Relaxed point defects in Li3TeF (Pm-3m)

Each is one defect in a periodic cell, named by the atoms that it adds and removes. Nearby atoms may have rearranged, and its site needn't be the most stable one. Unless it was free, the lattice is the bulk crystal's, which may come from another functional.

One interstitial H atom (F12HLi36Te12, charge +1), loosely relaxed in r2SCAN+rVV10:
61
Lattice="4.177 8.3541 4.177 4.177 4.177 -8.3541 -4.177 8.3541 -4.177" pbc="T T T"
Li 0.012 10.403 -10.399
F 2.078 10.434 -10.439
F 2.083 14.636 -10.444
Li 2.135 12.534 -10.338
Li 2.048 6.395 -8.368
Te 0.007 8.356 -8.354
Li -2.085 10.443 -8.354
Te 0.004 12.532 -8.362
Te 4.174 12.53 -8.354
Te 4.17 16.718 -8.353
Li 2.093 10.425 -8.345
Li 2.092 14.64 -8.342
Li -0.002 6.276 -6.259
F 2.09 6.263 -6.268
Li 2.082 8.362 -6.256
F -2.096 10.446 -6.268
F 2.091 10.435 -6.253
Li 4.173 10.423 -6.279
Li 0.002 10.451 -6.274
Li 2.083 12.531 -6.302
F 2.103 14.62 -6.263
Li 4.178 14.632 -6.287
Li 4.189 6.315 -6.22
Li 2.088 16.695 -6.247
Li 2.047 4.185 -6.138
Li 2.078 6.28 -4.161
Te -0.102 8.348 -4.182
Te -4.116 8.351 -4.172
Te 4.158 8.355 -4.162
Li 6.219 10.309 -4.167
Li 2.067 10.416 -4.178
Li -2.029 10.548 -4.184
Te 0.037 12.537 -4.189
Te 4.246 12.53 -4.179
H 6.61 12.527 -4.176
Li 2.083 14.631 -4.195
Li 2.134 16.709 -2.184
Li 0.015 2.131 -2.133
Li -2.082 4.184 -2.093
Li 2.096 4.192 -2.112
Li 0 6.262 -2.078
F 2.08 6.269 -2.094
Li 4.176 6.267 -2.093
Li 2.079 8.349 -2.071
F 2.089 10.445 -2.103
Li 4.172 10.424 -2.076
Li 0 10.45 -2.084
F 6.278 10.452 -2.103
Li -2.08 12.53 -2.092
Li 2.084 12.521 -2.085
Li 0.013 14.573 -2.137
F 2.089 14.61 -2.102
Te 0.006 4.172 -0.002
Li 2.096 6.247 -0.017
Te 4.179 8.357 0
Li 2.091 10.454 -0.018
Te 4.175 12.528 0.001
Li 2.139 14.525 0.002
Li 2.049 8.349 1.958
F 2.109 6.267 2.099
F 2.106 10.435 2.106

One interstitial H atom (F12HLi36Te12, charge -1), loosely relaxed in r2SCAN+rVV10:
61
Lattice="4.177 8.3541 4.177 4.177 4.177 -8.3541 -4.177 8.3541 -4.177" pbc="T T T"
H 1.421 14.114 -11.08
Li 2.008 12.561 -10.519
Li 0.017 10.494 -10.432
Li 2.106 10.493 -8.365
Te -0.015 12.521 -8.373
Te -0.019 8.344 -8.314
Te 4.193 12.514 -8.331
Li 2.081 14.617 -8.273
Te 4.367 16.878 -8.16
Li 4.034 6.145 -6.406
F 2.044 6.226 -6.313
Li 2.072 8.333 -6.295
F -2.138 10.402 -6.309
Li -0.021 10.425 -6.276
F 2.081 10.429 -6.29
Li 4.171 10.384 -6.301
Li 2.092 12.525 -6.281
F 2.104 14.637 -6.277
Li 4.21 14.647 -6.305
Li 2.111 16.73 -6.281
Li -2.229 10.325 -4.309
Li 6.239 14.569 -4.255
Te 0.035 4.16 -4.191
Li 2.075 6.245 -4.194
Li -2.079 6.317 -4.153
Te 4.147 8.335 -4.175
Te -0.016 8.355 -4.196
Li 6.265 10.332 -4.225
Li 2.086 10.437 -4.211
Te 0.01 12.51 -4.215
Te 4.127 12.52 -4.18
Li 2.08 14.596 -4.206
Li -2.052 4.243 -2.052
Li 2.06 4.153 -2.104
Li -0.012 6.316 -2.07
F 2.066 6.252 -2.097
Li 4.155 6.258 -2.104
Li 2.082 8.34 -2.088
Li 0.104 10.425 -2.117
Li 4.147 10.418 -2.099
F 6.214 10.425 -2.069
F 2.082 10.458 -2.079
Li 6.223 12.458 -2.136
Li 2.077 12.556 -2.066
Li -0.045 14.511 -2.089
F 2.109 14.604 -2.137
Li 4.17 14.604 -2.117
Li 2.04 16.639 -2.126
F -2.02 6.377 -2.019
F -1.409 10.995 -1.438
Te -0.05 4.146 -0.052
Li 2.057 6.207 -0.008
Te 4.182 8.34 -0.045
Li 6.237 10.427 -0.008
Li 2.051 10.472 0.035
Li 2.011 4.073 2.007
F 2.031 6.116 2.029
Li 2.052 8.247 2.051
F 2.082 10.429 2.081
Li 4.103 10.393 2.066
Te 4.003 8.23 3.996

One interstitial H atom (F26HLi78Te26, atomic moments summing to 0.5 μB), relaxed in r2SCAN+rVV10:
131
Lattice="12.5311 4.177 0 0 12.5311 -4.177 4.177 0 12.5311" pbc="T T T"
Li 2.086 8.35 -2.088
F 2.078 10.449 -2.097
Li 4.164 10.448 -2.089
F 6.257 10.443 -2.086
Li 8.344 10.437 -2.089
F 10.437 10.437 -2.088
Li 6.25 12.528 -2.077
Li 10.436 12.521 -2.08
Li 8.343 14.609 -2.078
F 10.419 14.595 -2.085
Li 12.53 14.611 -2.097
Li 2.159 12.628 -2.013
Li 6.252 2.089 0.002
Li 2.152 2.151 -0.033
Te 4.201 4.194 -0.007
Te 8.35 4.165 -0.017
Li 2.095 6.243 0.004
Li 10.422 6.249 -0.028
Li 6.27 6.263 -0.011
Te 8.357 8.347 -0.008
Te 12.541 8.318 0.007
Te 4.179 8.353 0.002
Li 2.084 10.446 -0.011
Li 6.263 10.438 0.005
Li 10.443 10.428 -0.005
Te 4.202 12.515 0.032
Te 8.354 12.521 0.005
Te 12.53 12.514 -0.007
Li 10.438 14.613 -0.005
H 1.03 1.094 1.03
F 6.269 2.096 2.109
Li 6.285 4.195 2.095
Li 10.427 4.15 2.078
F 2.103 6.255 2.097
Li 4.198 6.268 2.091
F 6.281 6.269 2.081
Li 8.359 6.261 2.08
F 10.453 6.252 2.074
Li 2.085 8.343 2.074
Li 6.274 8.346 2.082
Li 10.434 8.351 2.078
F 2.074 10.435 2.077
Li 4.178 10.435 2.086
F 6.279 10.425 2.096
Li 8.356 10.433 2.084
F 10.439 10.425 2.075
Li 12.535 10.415 2.089
Li 2.092 12.526 2.078
Li 6.269 12.518 2.095
Li 10.443 12.515 2.079
Li 8.356 14.615 2.091
F 10.443 14.614 2.077
Li 12.524 14.615 2.069
Li 4.237 2.151 2.161
Li 2.158 4.193 2.154
Li 12.503 6.329 2.153
F 2.361 2.301 2.366
Te 12.536 4.184 4.138
Li 14.586 14.588 4.148
Li 6.281 2.094 4.208
Li 2.159 2.154 4.241
Te 4.247 4.245 4.247
Te 8.371 4.174 4.176
Li 2.093 6.263 4.186
Li 6.283 6.275 4.191
Li 10.436 6.257 4.18
Te 4.18 8.349 4.165
Te 8.364 8.346 4.172
Te 12.524 8.372 4.196
Li 6.274 10.427 4.166
Li 10.438 10.433 4.172
Te 4.162 12.514 4.17
Te 8.351 12.521 4.177
Te 12.512 12.512 4.157
Li 10.436 14.612 4.163
Li 4.153 10.358 6.185
F 6.271 10.418 6.243
Li 6.255 12.502 6.247
Li 14.586 12.508 6.239
F 14.542 14.547 6.195
Li 12.503 14.585 6.234
Li 4.203 2.094 6.285
F 6.28 2.085 6.282
Li 6.282 4.194 6.285
Li 10.445 4.174 6.253
Li 4.196 6.279 6.278
F 6.298 6.292 6.293
Li 8.36 6.271 6.275
F 10.438 6.263 6.263
Li 12.529 6.271 6.253
F 14.633 6.278 6.268
Li 6.282 8.351 6.272
Li 10.439 8.355 6.267
Li 14.627 8.375 6.283
Li 8.348 10.436 6.267
F 10.423 10.444 6.273
Li 12.513 10.438 6.269
F 14.609 10.449 6.271
Li 10.42 12.519 6.267
F 10.437 14.607 6.255
Te 16.566 16.568 8.214
Te 12.519 4.172 8.322
Li 10.442 6.264 8.349
Li 14.612 6.274 8.341
Te 4.161 8.349 8.348
Li 14.534 14.534 8.333
Li 6.267 2.081 8.36
Te 4.179 4.174 8.371
Te 8.353 4.173 8.358
Li 6.271 6.272 8.36
Te 8.349 8.358 8.361
Te 12.523 8.356 8.353
Li 6.258 10.436 8.356
Li 10.424 10.442 8.361
Li 14.613 10.446 8.355
Te 8.314 12.539 8.361
Te 12.5 12.522 8.358
Li 4.151 2.075 10.419
Li 8.359 2.078 10.432
Li 14.539 4.142 10.361
Li 6.259 4.178 10.433
Li 10.44 4.175 10.436
Li 4.175 6.255 10.443
F 6.264 6.258 10.445
Li 8.356 6.263 10.444
F 10.446 6.268 10.431
Li 12.52 6.271 10.426
F 14.593 6.266 10.417
Li 10.436 8.358 10.438
Li 14.613 8.351 10.436
F 6.257 2.075 10.453
